Relaxed structures from a DFT study of SiH2OH adsorbed on W(110)

They can include metastable forms and reference structures, such as a clean host or a free molecule. Learned potentials proposed many of the starting structures, and made any amorphous part.

A slab (H3OSiW64), relaxed in rev-vdW-DF2 with the first 32 atoms held:
69
Lattice="10.9878 0 0 -3.6626 10.3594 0 0 0 25" pbc="T T F"
W 0 0 6
W 2.747 0 6
W 5.494 0 6
W 8.241 0 6
W -0.916 2.59 6
W 1.831 2.59 6
W 4.578 2.59 6
W 7.325 2.59 6
W -1.831 5.18 6
W 0.916 5.18 6
W 3.663 5.18 6
W 6.41 5.18 6
W -2.747 7.769 6
W 0 7.769 6
W 2.747 7.769 6
W 5.494 7.769 6
W 0.916 1.295 8.243
W 3.663 1.295 8.243
W 6.41 1.295 8.243
W 9.156 1.295 8.243
W 0 3.885 8.243
W 2.747 3.885 8.243
W 5.494 3.885 8.243
W 8.241 3.885 8.243
W -0.916 6.475 8.243
W 1.831 6.475 8.243
W 4.578 6.475 8.243
W 7.325 6.475 8.243
W -1.831 9.064 8.243
W 0.916 9.064 8.243
W 3.663 9.064 8.243
W 6.41 9.064 8.243
W 2.739 0.012 10.482
W 5.492 0.003 10.495
W 8.239 0.004 10.488
W -0.9 2.581 10.5
W 1.845 2.6 10.484
W 4.599 2.607 10.461
W 7.331 2.587 10.487
W -1.827 5.172 10.486
W 0.913 5.184 10.488
W 3.658 5.185 10.494
W 6.413 5.184 10.495
W 8.233 7.748 10.465
W -0.009 7.778 10.496
W 2.74 7.776 10.494
W 5.485 7.771 10.493
W -3.656 10.348 10.492
W 5.484 3.871 12.646
W 7.317 6.464 12.64
W 6.383 9.058 12.639
W 3.7 1.328 12.659
W 6.421 1.287 12.666
W 9.147 1.293 12.67
W -0.008 3.901 12.668
W 2.737 3.899 12.654
W 8.239 3.876 12.655
W -0.906 6.449 12.657
W 1.824 6.492 12.663
W 4.572 6.468 12.664
W -1.844 9.017 12.691
W 0.924 9.076 12.688
W 3.648 9.065 12.663
W 0.871 1.331 12.752
Si 2.42 0.29 14.533
H -1.925 9.083 14.53
H 0.839 1.171 14.566
O 2.639 0.239 16.169
H 3.204 0.94 16.534

A slab (H3OSiW64), relaxed in rev-vdW-DF2 with the first 32 atoms held:
69
Lattice="10.9878 0 0 -3.6626 10.3594 0 0 0 25" pbc="T T F"
W 0 0 6
W 2.747 0 6
W 5.494 0 6
W 8.241 0 6
W -0.916 2.59 6
W 1.831 2.59 6
W 4.578 2.59 6
W 7.325 2.59 6
W -1.831 5.18 6
W 0.916 5.18 6
W 3.663 5.18 6
W 6.41 5.18 6
W -2.747 7.769 6
W 0 7.769 6
W 2.747 7.769 6
W 5.494 7.769 6
W 0.916 1.295 8.243
W 3.663 1.295 8.243
W 6.41 1.295 8.243
W 9.156 1.295 8.243
W 0 3.885 8.243
W 2.747 3.885 8.243
W 5.494 3.885 8.243
W 8.241 3.885 8.243
W -0.916 6.475 8.243
W 1.831 6.475 8.243
W 4.578 6.475 8.243
W 7.325 6.475 8.243
W -1.831 9.064 8.243
W 0.916 9.064 8.243
W 3.663 9.064 8.243
W 6.41 9.064 8.243
W 0 0.01 10.493
W 2.749 -0.001 10.483
W -0.906 2.604 10.471
W 1.838 2.589 10.492
W 4.583 2.587 10.485
W 7.332 2.585 10.497
W 0.916 5.18 10.496
W 3.666 5.174 10.493
W 6.411 5.179 10.483
W 9.151 5.184 10.493
W -0.006 7.773 10.493
W 2.736 7.757 10.47
W 5.484 7.767 10.493
W 8.231 7.776 10.493
W 1.838 10.355 10.497
W 4.587 10.353 10.472
W 0.931 1.289 12.647
W 0.004 3.89 12.648
W 1.827 6.468 12.647
W 4.59 6.463 12.647
W 3.669 1.289 12.658
W 6.379 1.316 12.654
W 9.161 1.323 12.719
W 2.75 3.883 12.656
W 5.502 3.881 12.658
W 8.233 3.904 12.658
W -0.919 6.477 12.659
W 7.322 6.479 12.666
W 6.438 9.05 12.707
W -1.834 9.067 12.666
W 0.894 9.065 12.659
W 3.635 9.051 12.715
H 8.831 1.49 14.51
H 3.416 9.252 14.527
Si 4.941 10.087 14.573
O 4.94 10.004 16.22
H 9.243 0.207 16.685
